Relaxed point defects in BeCMg (P4/nmm)

Each is one defect in a periodic cell, named by the atoms that it adds and removes. Nearby atoms may have rearranged, and its site needn't be the most stable one. Unless it was free, the lattice is the bulk crystal's, which may come from another functional.

C in place of one Mg atom (Be32C33Mg31, charge -4), loosely relaxed in r2SCAN:
96
Lattice="6.3976 6.3976 -5.3128 6.3976 -6.3976 -5.3128 -6.3976 6.3976 -5.3128" pbc="T T T"
Mg 5.571 5.573 -14.282
C 6.227 6.231 -12.487
Mg 4.001 4.004 -12.375
Mg 7.08 3.997 -12.395
Mg 3.993 7.086 -12.4
C 2.429 2.432 -11.778
C 5.603 2.385 -11.689
C 8.762 2.416 -11.691
C 2.382 5.606 -11.69
C 2.413 8.764 -11.692
C 5.439 5.439 -11.339
Be 2.414 0.797 -10.64
Be 5.595 0.79 -10.628
Be 8.807 0.82 -10.637
Be 0.79 2.419 -10.633
Be 3.996 2.391 -10.594
Be 2.388 3.999 -10.594
Be 8.806 3.976 -10.597
Be 0.787 5.597 -10.626
Be 0.818 8.809 -10.635
Be 3.972 8.809 -10.597
Be 7.227 2.388 -10.549
Be 5.617 3.935 -10.494
Be 3.934 5.621 -10.497
Be 2.386 7.23 -10.546
C 0.84 0.842 -9.828
C 10.391 0.795 -9.576
C 0.794 10.395 -9.574
C 3.998 0.824 -9.523
C 7.201 0.759 -9.52
C 0.821 4.001 -9.523
C 3.953 3.957 -9.482
C 0.756 7.203 -9.519
C 7.24 3.845 -9.383
C 3.844 7.243 -9.384
Mg 5.73 5.729 -9.026
Mg 5.603 -0.81 -8.779
Mg 8.8 -0.813 -8.796
Mg -0.813 5.608 -8.78
Mg -0.813 8.802 -8.795
Mg 2.408 2.408 -8.719
Mg 5.63 2.366 -8.734
Mg 8.853 2.381 -8.74
Mg 2.364 5.633 -8.734
Mg 2.377 8.858 -8.737
Mg 1.776 -0.423 -8.341
Mg -0.405 1.763 -8.318
Mg 3.974 -2.351 -7.179
Mg 7.162 -2.41 -7.151
Mg 4.025 0.751 -7.153
Mg -2.353 3.976 -7.183
Mg 0.749 4.032 -7.153
Mg 7.243 4.01 -7.182
Mg 4.053 4.054 -7.22
Mg -2.413 7.165 -7.153
Mg 4.008 7.246 -7.182
Mg 7.23 0.787 -7.129
Mg 0.787 7.233 -7.131
C 5.586 -3.966 -6.432
C 5.622 -0.781 -6.402
C 5.619 2.393 -6.402
C 2.482 2.486 -6.402
C -3.97 5.591 -6.433
C -0.783 5.625 -6.403
C 2.392 5.62 -6.403
C 5.596 5.599 -6.429
C 2.549 -0.837 -6.3
C -0.843 2.552 -6.295
Be 0.903 -0.442 -5.8
Be -0.457 0.901 -5.787
Be 5.613 -5.536 -5.365
Be 2.43 0.872 -5.391
Be 0.865 2.431 -5.393
Be 5.629 3.985 -5.369
Be -5.544 5.619 -5.373
Be 3.982 5.631 -5.367
Be 4.033 -0.831 -5.288
Be 5.603 0.809 -5.297
Be 4.027 2.435 -5.348
Be -0.836 4.039 -5.289
Be 2.432 4.029 -5.348
Be 0.806 5.607 -5.296
Be 4.056 -3.974 -5.231
Be 5.596 -2.472 -5.199
Be -3.978 4.061 -5.236
Be -2.478 5.6 -5.197
C 0.858 0.862 -4.365
C 4.013 -2.385 -4.201
C 4.028 0.834 -4.212
C -2.394 4.019 -4.2
C 0.829 4.032 -4.212
C 4.026 4.027 -4.224
Mg 2.337 -0.798 -3.598
Mg -0.802 2.344 -3.598
Mg 2.422 2.427 -3.508
Mg 0.818 0.826 -1.822

C in place of one Mg atom (Be32C33Mg31, charge -6), loosely relaxed in r2SCAN:
96
Lattice="6.3976 6.3976 -5.3128 6.3976 -6.3976 -5.3128 -6.3976 6.3976 -5.3128" pbc="T T T"
Mg 5.802 5.785 -13.956
Mg 4.032 4.003 -12.45
Mg 7.199 3.752 -12.4
Mg 4.022 7.178 -12.309
C 2.473 2.433 -11.79
C 2.376 5.585 -11.668
C 2.39 8.772 -11.664
C 5.619 2.356 -11.65
C 8.785 2.364 -11.644
C 5.486 5.494 -11.562
Be 2.379 0.782 -10.742
Be 0.802 2.369 -10.729
Be 5.568 0.794 -10.598
Be 8.834 0.794 -10.589
Be 3.959 2.382 -10.565
Be 2.412 3.92 -10.567
Be 0.803 5.54 -10.621
Be 0.804 8.823 -10.625
Be 3.943 8.841 -10.579
Be 7.207 2.361 -10.488
Be 8.812 3.944 -10.54
Be 5.601 3.957 -10.542
Be 3.945 5.542 -10.542
Be 2.378 7.169 -10.525
C 0.808 0.794 -10.112
C 3.985 0.794 -9.484
C 7.208 0.78 -9.452
C 10.431 0.79 -9.495
C 0.806 3.941 -9.514
C 3.957 3.94 -9.489
C 0.792 7.162 -9.495
C 0.802 10.366 -9.501
C 7.212 3.873 -9.42
C 3.822 7.167 -9.392
Mg 5.732 5.788 -9.111
Mg -0.805 8.76 -8.753
Mg 2.393 8.762 -8.751
Mg 5.593 -0.797 -8.737
Mg 8.84 -0.787 -8.723
Mg 5.59 2.396 -8.718
Mg 8.842 2.378 -8.712
Mg -0.762 5.545 -8.74
Mg 2.36 5.55 -8.734
Mg 2.188 -0.608 -8.625
Mg -0.605 2.172 -8.616
Mg 2.188 2.173 -8.62
C 0.734 0.814 -7.604
Mg 7.211 -2.454 -7.197
Mg -2.42 4.031 -7.182
Mg 4.024 4.023 -7.187
Mg 7.238 4.082 -7.23
Mg -2.417 7.089 -7.184
Mg 3.989 7.118 -7.162
Mg 3.971 -2.382 -7.141
Mg 7.214 0.799 -7.091
Mg 0.8 7.166 -7.081
Mg 4.102 0.766 -7.04
Mg 0.795 3.943 -7.037
Be 0.772 -0.499 -6.598
C 5.53 -3.954 -6.464
C 5.633 -0.814 -6.364
Be 1.89 0.994 -6.36
C 5.627 2.374 -6.358
C -3.94 5.531 -6.393
C 5.556 5.533 -6.435
C 2.508 -0.874 -6.312
C 2.532 2.586 -6.272
C -0.792 5.619 -6.339
C 2.402 5.63 -6.334
C -0.917 2.56 -6.223
Be -0.251 0.935 -5.883
Be 5.631 -5.607 -5.435
Be -5.588 5.628 -5.439
Be 4.054 -4.006 -5.255
Be 5.596 -2.48 -5.258
Be 4.054 2.428 -5.282
Be 5.622 4.029 -5.255
Be 4.06 -0.852 -5.231
Be 5.631 0.773 -5.211
Be -4.006 4.037 -5.232
Be -0.862 4.046 -5.242
Be 2.47 4.054 -5.25
Be -2.464 5.589 -5.21
Be 0.814 5.611 -5.229
Be 4.071 5.587 -5.229
Be 0.801 2.524 -5.124
C 4.052 -2.456 -4.193
C 0.816 4.113 -4.17
C 4.148 0.768 -4.106
C 0.716 1.052 -4.057
C -2.443 4.031 -4.124
C 4.054 4.028 -4.144
Mg 2.155 -0.518 -4.008
Mg -0.926 2.313 -3.508
Mg 2.491 2.298 -3.54
Mg 0.802 0.827 -1.888

C in place of one Mg atom (Be32C33Mg31, charge +1, atomic moments summing to 0.5 μB), loosely relaxed in r2SCAN:
96
Lattice="6.3976 6.3976 -5.3128 6.3976 -6.3976 -5.3128 -6.3976 6.3976 -5.3128" pbc="T T T"
Mg 5.766 5.681 -14.106
Mg 7.2 3.714 -12.561
Mg 3.989 3.986 -12.479
Mg 4.008 7.233 -12.457
C 2.416 2.43 -11.756
C 5.868 5.674 -11.823
C 5.596 2.437 -11.71
C 8.803 2.436 -11.714
C 2.452 5.614 -11.711
C 2.399 8.805 -11.73
Be 2.385 0.823 -10.683
Be 0.802 2.397 -10.686
Be 0.802 8.821 -10.654
Be 5.586 0.813 -10.605
Be 8.814 0.813 -10.607
Be 3.955 2.42 -10.595
Be 7.2 2.395 -10.582
Be 2.401 3.969 -10.601
Be 5.627 3.951 -10.565
Be 8.775 3.953 -10.568
Be 0.8 5.6 -10.606
Be 2.395 7.215 -10.648
Be 3.876 5.62 -10.507
C 0.803 0.811 -9.763
C 4.034 4.052 -9.591
C 4.013 7.196 -9.583
C 0.802 10.384 -9.583
C 3.97 0.829 -9.519
C 7.199 0.833 -9.524
C 10.428 0.829 -9.521
C 0.802 3.984 -9.515
C 7.2 4.018 -9.55
C 0.802 7.196 -9.545
Mg -0.84 8.797 -8.851
Mg 5.566 -0.791 -8.78
Mg 8.832 -0.791 -8.78
Mg 2.238 -0.718 -8.792
Mg 5.564 2.386 -8.752
Mg 8.835 2.385 -8.752
Mg 5.545 5.637 -8.754
Mg 2.442 8.797 -8.849
Mg -0.625 2.225 -8.668
Mg 2.227 2.224 -8.666
Mg -0.745 5.61 -8.742
Mg 2.345 5.611 -8.741
Mg 4.013 -2.412 -7.166
Mg 7.2 -2.386 -7.165
Mg 7.2 0.825 -7.164
Mg -2.372 4.007 -7.166
Mg 3.979 4.01 -7.167
Mg 7.2 4.012 -7.177
Mg 3.997 0.837 -7.145
Mg 0.802 4.028 -7.113
Mg -2.398 7.228 -7.147
Mg 0.802 7.21 -7.134
Mg 4.004 7.226 -7.147
C 0.81 -0.58 -6.975
C 2.147 -0.727 -6.501
C -3.978 5.6 -6.451
C 5.584 5.601 -6.45
C 5.586 -3.967 -6.442
C 5.555 -0.785 -6.397
C 5.603 2.407 -6.418
C -0.844 2.463 -6.362
C 2.447 2.464 -6.365
C -0.797 5.643 -6.391
C 2.402 5.643 -6.388
Be 0.802 2.366 -5.455
Be 5.619 -5.574 -5.372
Be -5.595 5.627 -5.413
Be 4.046 -3.978 -5.282
Be 5.601 -2.428 -5.288
Be 5.607 0.817 -5.335
Be -0.73 0.894 -5.347
Be 2.337 0.895 -5.349
Be -2.394 2.443 -5.336
Be 3.997 2.444 -5.336
Be -3.998 4.026 -5.325
Be -0.811 4.034 -5.295
Be 2.416 4.034 -5.297
Be 5.604 4.026 -5.326
Be -2.432 5.615 -5.302
Be 0.801 5.627 -5.288
Be 4.035 5.615 -5.301
Be 4.12 -0.777 -5.2
Be 0.802 -0.771 -5.148
C 3.969 -2.346 -4.278
C 3.989 0.799 -4.272
C 0.803 0.809 -4.237
C -2.421 4.031 -4.203
C 0.801 4.04 -4.221
C 4.024 4.032 -4.205
Mg -0.775 2.444 -3.5
Mg 2.379 2.445 -3.5
Mg 2.457 -0.761 -3.442
Mg 0.804 0.83 -1.864

C in place of one Mg atom (Be32C33Mg31, charge -3, atomic moments summing to 0.6 μB), loosely relaxed in r2SCAN:
96
Lattice="6.3976 6.3976 -5.3128 6.3976 -6.3976 -5.3128 -6.3976 6.3976 -5.3128" pbc="T T T"
Mg 5.584 5.55 -14.27
Mg 7.125 3.95 -12.41
Mg 3.975 3.975 -12.41
C 6.278 6.161 -12.427
Mg 3.93 7.161 -12.397
C 2.421 2.428 -11.777
C 5.596 2.381 -11.698
C 8.771 2.411 -11.682
C 2.402 5.608 -11.687
C 2.404 8.778 -11.703
C 5.43 5.448 -11.395
Be 2.404 0.794 -10.639
Be 5.593 0.787 -10.628
Be 8.813 0.822 -10.624
Be 0.791 2.406 -10.633
Be 3.979 2.385 -10.6
Be 7.21 2.392 -10.563
Be 2.386 3.995 -10.593
Be 0.788 5.599 -10.623
Be 0.816 8.82 -10.642
Be 3.973 8.817 -10.594
Be 5.558 3.928 -10.527
Be 3.935 5.62 -10.487
Be 2.38 7.228 -10.544
C 0.838 0.833 -9.821
C 0.801 10.403 -9.566
C 3.991 0.823 -9.525
C 7.204 0.779 -9.512
C 10.421 0.799 -9.527
C 7.198 3.904 -9.456
C 0.818 3.995 -9.517
C 3.954 3.966 -9.494
C 0.757 7.209 -9.522
C 3.84 7.235 -9.39
Mg 5.696 5.733 -8.983
Mg 5.599 -0.81 -8.781
Mg 8.808 -0.812 -8.791
Mg 8.835 2.404 -8.76
Mg -0.81 5.608 -8.781
Mg -0.813 8.804 -8.8
Mg 2.403 2.403 -8.718
Mg 5.613 2.368 -8.745
Mg 2.353 5.635 -8.731
Mg 2.386 8.85 -8.745
Mg 1.823 -0.448 -8.379
Mg -0.403 1.807 -8.35
Mg 3.991 -2.363 -7.18
Mg 7.162 -2.418 -7.151
Mg 4.037 0.76 -7.16
Mg -2.357 3.982 -7.183
Mg 0.754 4.042 -7.152
Mg 7.229 4.029 -7.187
Mg 4.045 4.056 -7.209
Mg -2.412 7.17 -7.152
Mg 4.009 7.246 -7.174
Mg 7.228 0.796 -7.134
Mg 0.789 7.229 -7.129
C 5.586 -3.97 -6.426
C 5.634 -0.781 -6.4
C 5.621 2.406 -6.409
C 2.478 2.487 -6.395
C -3.971 5.592 -6.441
C -0.782 5.623 -6.398
C 2.402 5.63 -6.386
C 5.597 5.603 -6.43
C 2.54 -0.833 -6.315
C -0.848 2.518 -6.309
Be -0.435 0.883 -5.762
Be 0.936 -0.497 -5.661
Be 5.625 -5.544 -5.365
Be 2.431 0.875 -5.403
Be 0.867 2.43 -5.398
Be 5.628 3.989 -5.366
Be -5.545 5.624 -5.379
Be 3.992 5.63 -5.351
Be 2.419 -2.406 -5.301
Be 4.032 -0.821 -5.3
Be 5.606 0.812 -5.3
Be 4.024 2.437 -5.349
Be -0.834 4.025 -5.297
Be 2.432 4.029 -5.344
Be 0.806 5.609 -5.292
Be 4.067 -3.973 -5.218
Be 5.599 -2.471 -5.196
Be -3.978 4.063 -5.238
Be -2.475 5.6 -5.202
C 0.853 0.851 -4.358
C 3.997 -2.375 -4.212
C 4.029 0.834 -4.221
C -2.389 4.012 -4.209
C 0.824 4.029 -4.215
C 4.026 4.025 -4.216
Mg 2.37 -0.788 -3.57
Mg -0.804 2.343 -3.589
Mg 2.417 2.42 -3.513
Mg 0.819 0.829 -1.824

C in place of one Mg atom (Be32C33Mg31, charge -5, atomic moments summing to 0.6 μB), loosely relaxed in r2SCAN:
96
Lattice="6.3976 6.3976 -5.3128 6.3976 -6.3976 -5.3128 -6.3976 6.3976 -5.3128" pbc="T T T"
Mg 5.771 5.66 -13.969
Mg 4.072 3.982 -12.437
Mg 4.131 7.162 -12.36
Mg 7.242 3.863 -12.29
C 2.451 2.398 -11.758
C 5.631 2.356 -11.665
C 2.427 5.585 -11.676
C 2.451 8.776 -11.678
C 8.814 2.295 -11.604
C 5.583 5.522 -11.616
Be 2.449 0.763 -10.661
Be 12.013 0.774 -10.669
Be 0.833 2.384 -10.684
Be 5.564 0.787 -10.617
Be 8.829 0.772 -10.575
Be 4.011 2.362 -10.625
Be 2.44 3.963 -10.61
Be 0.825 5.555 -10.629
Be 4.041 5.577 -10.558
Be 2.421 7.179 -10.572
Be 0.806 8.811 -10.622
Be 7.198 2.343 -10.451
Be 8.847 3.874 -10.53
Be 5.645 3.976 -10.508
C 0.826 0.782 -9.803
C 3.982 0.787 -9.541
C 10.469 0.758 -9.455
C 0.852 3.96 -9.526
C 3.996 3.958 -9.49
C 0.809 7.176 -9.525
C 0.825 10.375 -9.509
C 7.195 0.766 -9.432
C 7.217 3.862 -9.411
C 3.881 7.176 -9.428
Mg 5.682 5.681 -8.867
Mg -0.749 5.595 -8.792
Mg 2.411 5.584 -8.779
Mg -0.777 8.74 -8.758
Mg 2.391 8.764 -8.757
Mg 2.362 -0.809 -8.676
Mg 8.845 -0.809 -8.691
Mg -0.64 2.288 -8.676
Mg 2.372 2.34 -8.716
Mg 5.535 2.338 -8.652
Mg 8.848 2.356 -8.699
Mg 5.507 -0.732 -8.644
C 0.926 0.76 -8.235
Mg 7.202 -2.441 -7.184
Mg -2.429 4.068 -7.207
Mg 7.295 4.073 -7.233
Mg -2.468 7.044 -7.231
Mg 4.001 -2.451 -7.089
Mg 7.21 0.788 -7.087
Mg 4.013 4.034 -7.126
Mg 0.837 4.113 -7.056
Mg 3.978 7.138 -7.116
Mg 0.822 7.183 -7.067
Be 0.919 1.763 -6.901
Be 0.899 -0.256 -6.805
Mg 3.452 0.77 -6.784
C 5.58 -4.003 -6.388
C 2.484 -1.093 -6.387
C -0.789 5.597 -6.367
C 5.602 5.563 -6.408
C 5.652 -0.851 -6.334
C 5.616 2.4 -6.34
C -0.738 2.46 -6.272
C 2.402 2.631 -6.321
C -3.954 5.543 -6.317
C 2.417 5.637 -6.31
Be -0.384 0.779 -5.432
Be -5.556 5.563 -5.351
Be 5.638 -2.474 -5.255
Be 5.567 0.779 -5.317
Be -2.364 2.39 -5.272
Be 4.017 2.434 -5.262
Be -3.966 3.991 -5.266
Be 5.641 3.994 -5.281
Be 4.073 -4.045 -5.217
Be 4.067 -0.921 -5.235
Be -0.799 4.017 -5.222
Be 2.426 4.057 -5.236
Be -2.417 5.577 -5.249
Be 0.8 5.62 -5.158
Be 4.064 5.579 -5.213
Be 0.799 2.485 -5.052
Mg 1.982 -0.418 -4.362
C 4.11 -2.506 -4.17
C 4.082 0.761 -4.19
C -2.385 3.98 -4.16
C 4.049 4.003 -4.153
C 0.817 4.099 -4.145
C 0.629 1.043 -3.924
Mg 2.464 2.29 -3.504
Mg -0.917 2.334 -3.402
Mg 0.844 0.776 -1.851

C in place of one Be atom (Be31C33Mg32, charge +2), relaxed in r2SCAN:
96
Lattice="6.3976 6.3976 -5.3128 6.3976 -6.3976 -5.3128 -6.3976 6.3976 -5.3128" pbc="T T T"
Mg 5.579 5.552 -14.094
Mg 4.047 4.018 -12.471
Mg 7.211 3.999 -12.463
Mg 4.027 7.199 -12.48
C 5.599 2.411 -11.715
C 8.799 2.39 -11.692
C 2.401 5.535 -11.736
C 5.613 5.606 -11.729
C 2.401 8.863 -11.737
C 2.402 2.218 -11.568
Be 5.582 0.8 -10.673
C 2.403 0.799 -10.624
Be 8.799 0.8 -10.639
Be 0.761 2.439 -10.628
Be 4.039 2.44 -10.628
Be 7.196 2.402 -10.618
Be 2.401 3.978 -10.582
Be 5.618 4.017 -10.627
Be 0.8 5.596 -10.634
Be 4.001 5.596 -10.634
Be 2.401 7.197 -10.617
Be 0.799 8.801 -10.633
Be 0.76 11.958 -10.627
C 0.979 0.8 -9.688
C 3.819 0.801 -9.69
C 0.812 7.197 -9.561
C 3.989 7.198 -9.561
C 7.134 0.801 -9.514
C 10.46 0.8 -9.517
C 0.792 3.995 -9.538
C 4.008 3.995 -9.538
C 7.205 4.012 -9.525
C 0.792 10.401 -9.538
Mg 2.401 -0.81 -8.787
Mg 5.618 -0.846 -8.781
Mg 8.798 -0.826 -8.774
Mg -0.818 2.447 -8.781
Mg 2.4 2.411 -8.788
Mg 5.619 2.447 -8.781
Mg 8.798 2.427 -8.774
Mg -0.798 5.607 -8.79
Mg 2.401 5.605 -8.787
Mg 5.598 5.607 -8.791
Mg -0.796 8.788 -8.79
Mg 2.401 8.79 -8.787
Mg 7.153 -2.381 -7.159
Mg 7.171 0.801 -7.166
Mg -2.35 3.982 -7.159
Mg 7.152 3.982 -7.159
Mg -2.38 7.198 -7.151
Mg 0.81 7.199 -7.153
Mg 3.994 7.199 -7.153
Mg 3.99 -2.398 -7.15
Mg 0.832 0.802 -7.138
Mg 3.97 0.8 -7.138
Mg 0.813 4 -7.15
Mg 3.991 4.001 -7.149
C 5.601 -3.986 -6.403
C 2.4 -0.8 -6.404
C 5.587 -0.793 -6.415
C -0.785 2.394 -6.415
C 2.402 2.402 -6.405
C 5.587 2.393 -6.414
C -0.799 5.589 -6.402
C 2.402 5.609 -6.38
C 5.602 5.59 -6.403
C -3.997 5.783 -6.254
Be 5.619 -5.597 -5.359
Be 4.001 -3.996 -5.305
Be 2.402 -2.394 -5.305
Be 5.583 -2.381 -5.313
Be 0.805 -0.795 -5.314
Be 3.995 -0.794 -5.313
Be -0.793 0.8 -5.322
Be 2.402 0.8 -5.314
Be 5.596 0.8 -5.322
Be -2.397 2.403 -5.321
Be 0.805 2.397 -5.314
Be 3.996 2.397 -5.313
Be -3.996 4.019 -5.269
Be -0.78 3.981 -5.314
Be 2.402 3.995 -5.304
Be 5.583 3.981 -5.314
Be -2.358 5.56 -5.314
Be 0.799 5.598 -5.306
Be 4.002 5.598 -5.306
C 3.994 -2.385 -4.212
C 0.8 0.8 -4.223
C 4.001 0.801 -4.223
C -2.389 4.003 -4.225
C 0.807 3.987 -4.213
C 3.994 3.987 -4.211
Mg 2.401 -0.771 -3.491
Mg -0.8 2.389 -3.477
Mg 2.399 2.372 -3.491
Mg 0.786 0.803 -1.839

C in place of one Be atom (Be31C33Mg32, charge +1, atomic moments summing to 0.4 μB), loosely relaxed in r2SCAN:
96
Lattice="6.3976 6.3976 -5.3128 6.3976 -6.3976 -5.3128 -6.3976 6.3976 -5.3128" pbc="T T T"
Mg 5.583 5.572 -14.093
Mg 4.026 4.016 -12.473
Mg 7.213 4.001 -12.467
Mg 4.021 7.199 -12.479
C 5.6 2.409 -11.718
C 8.798 2.388 -11.697
C 2.4 5.56 -11.733
C 5.608 5.603 -11.721
C 2.4 8.837 -11.733
C 2.399 2.249 -11.583
Be 5.571 0.8 -10.664
C 2.4 0.801 -10.625
Be 8.801 0.802 -10.636
Be 0.762 2.44 -10.626
Be 4.037 2.44 -10.629
Be 7.201 2.404 -10.621
Be 2.402 3.972 -10.59
Be 5.616 4.014 -10.63
Be 0.798 5.602 -10.632
Be 4.002 5.599 -10.632
Be 2.399 7.196 -10.618
Be 0.797 8.795 -10.632
Be 0.763 11.958 -10.624
C 0.953 0.801 -9.669
C 3.841 0.802 -9.67
C 0.814 7.199 -9.555
C 3.99 7.198 -9.556
C 7.157 0.801 -9.52
C 10.438 0.801 -9.52
C 0.791 4.001 -9.534
C 4.01 4.001 -9.536
C 7.202 4.01 -9.538
C 0.792 10.396 -9.535
Mg 2.401 -0.799 -8.797
Mg 5.616 -0.824 -8.781
Mg 8.797 -0.82 -8.774
Mg -0.815 2.426 -8.782
Mg 2.4 2.4 -8.798
Mg 5.617 2.424 -8.782
Mg 8.797 2.423 -8.772
Mg -0.8 5.612 -8.787
Mg 2.401 5.6 -8.791
Mg 5.601 5.608 -8.789
Mg -0.8 8.783 -8.786
Mg 2.402 8.795 -8.793
Mg 3.989 -2.397 -7.153
Mg 7.174 -2.381 -7.159
Mg 0.826 0.802 -7.159
Mg 3.981 0.801 -7.16
Mg 7.176 0.802 -7.168
Mg -2.373 3.983 -7.16
Mg 0.815 3.998 -7.153
Mg 3.991 3.999 -7.151
Mg 7.175 3.981 -7.159
Mg 3.999 7.199 -7.15
Mg -2.4 7.198 -7.142
Mg 0.805 7.198 -7.147
C 5.599 -3.988 -6.406
C 2.402 -0.799 -6.406
C 5.591 -0.795 -6.403
C -0.788 2.396 -6.406
C 2.402 2.4 -6.405
C 5.589 2.397 -6.402
C -0.797 5.589 -6.404
C 2.401 5.61 -6.383
C 5.599 5.589 -6.405
C -3.998 5.755 -6.27
Be 5.627 -5.598 -5.352
Be 3.998 -3.994 -5.308
Be 2.401 -2.397 -5.305
Be 5.584 -2.382 -5.314
Be 0.804 -0.796 -5.316
Be 3.998 -0.797 -5.313
Be -0.795 0.801 -5.324
Be 2.402 0.8 -5.313
Be 5.599 0.801 -5.323
Be -2.395 2.4 -5.319
Be 0.804 2.398 -5.314
Be 3.998 2.398 -5.311
Be -3.996 4.028 -5.278
Be -0.782 3.984 -5.314
Be 2.401 3.997 -5.305
Be 5.585 3.982 -5.311
Be -2.361 5.561 -5.314
Be 0.802 5.596 -5.308
Be 3.999 5.597 -5.308
C 3.997 -2.39 -4.224
C 0.8 0.8 -4.224
C 4.002 0.8 -4.221
C -2.388 3.999 -4.223
C 0.806 3.99 -4.222
C 3.996 3.991 -4.22
Mg 2.4 -0.778 -3.467
Mg -0.797 2.389 -3.475
Mg 2.4 2.376 -3.468
Mg 0.804 0.801 -1.829

Mg in place of one C atom (Be32C31Mg33, charge +2), loosely relaxed in r2SCAN:
96
Lattice="6.3976 6.3976 -5.3128 6.3976 -6.3976 -5.3128 -6.3976 6.3976 -5.3128" pbc="T T T"
Mg 5.479 5.479 -14.007
Mg 3.982 3.982 -12.435
Mg 7.198 4.058 -12.418
Mg 4.059 7.199 -12.418
C 2.417 2.418 -11.802
C 5.6 2.388 -11.707
C 8.797 2.388 -11.708
C 2.388 5.601 -11.707
C 2.389 8.796 -11.707
C 5.569 5.569 -11.616
Be 2.522 0.8 -10.874
Be 11.875 0.8 -10.872
Be 0.8 2.521 -10.872
Be 0.8 11.874 -10.872
Be 5.626 0.799 -10.696
Be 8.771 0.8 -10.697
Be 0.8 5.626 -10.696
Be 0.8 8.771 -10.697
Be 3.991 2.393 -10.641
Be 7.198 2.403 -10.618
Be 2.394 3.991 -10.641
Be 5.587 3.991 -10.601
Be 3.991 5.586 -10.6
Be 2.404 7.198 -10.618
Be 7.197 5.561 -10.545
Be 5.561 7.197 -10.546
C 3.894 0.799 -9.541
C 7.2 0.799 -9.532
C 10.502 0.8 -9.54
C 0.8 3.894 -9.54
C 3.978 3.977 -9.534
C 7.198 3.97 -9.519
C 0.799 7.199 -9.531
C 3.971 7.198 -9.519
C 0.8 10.501 -9.54
Mg 0.802 0.801 -9.358
Mg 5.575 -0.781 -8.798
Mg 8.824 -0.78 -8.798
Mg 5.576 2.379 -8.797
Mg 8.822 2.38 -8.797
Mg -0.781 5.574 -8.798
Mg 2.38 5.576 -8.797
Mg 5.58 5.58 -8.784
Mg -0.78 8.822 -8.799
Mg 2.38 8.82 -8.797
Mg 2.522 -0.921 -8.693
Mg -0.922 2.522 -8.692
Mg 2.521 2.52 -8.694
Mg 7.2 -2.303 -7.252
Mg 7.2 3.905 -7.251
Mg -2.303 7.199 -7.253
Mg 7.199 0.801 -7.184
Mg 0.8 7.198 -7.184
Mg 3.907 7.199 -7.25
Mg 4.017 -2.415 -7.124
Mg 3.943 0.801 -7.108
Mg 0.801 3.943 -7.106
Mg -2.413 4.015 -7.125
Mg 4.017 4.016 -7.123
Mg 0.8 0.8 -6.871
C 5.581 -3.98 -6.486
C -3.98 5.58 -6.488
C 5.582 5.582 -6.485
C 5.611 -0.798 -6.397
C 5.611 2.399 -6.398
C -0.798 5.61 -6.397
C 2.401 5.61 -6.397
C 2.43 -0.828 -6.305
C -0.827 2.43 -6.304
C 2.431 2.43 -6.307
Be 4.009 -4.004 -5.329
Be 2.413 -2.406 -5.289
Be 5.606 -2.406 -5.33
Be 4.006 -0.811 -5.29
Be 5.596 0.8 -5.306
Be -2.406 2.413 -5.288
Be 4.006 2.413 -5.289
Be -4.004 4.008 -5.329
Be -0.81 4.006 -5.288
Be 2.414 4.006 -5.289
Be 5.607 4.008 -5.331
Be -2.406 5.605 -5.33
Be 0.801 5.595 -5.305
Be 4.009 5.606 -5.33
Be 2.44 0.8 -5.235
Be 0.8 2.439 -5.234
C 4.019 -2.418 -4.223
C 0.8 0.801 -4.205
C 4.027 0.8 -4.208
C -2.419 4.02 -4.222
C 0.802 4.027 -4.207
C 4.021 4.02 -4.222
Mg 2.418 -0.818 -3.472
Mg -0.818 2.419 -3.471
Mg 2.42 2.418 -3.471
Mg 0.802 0.801 -1.903
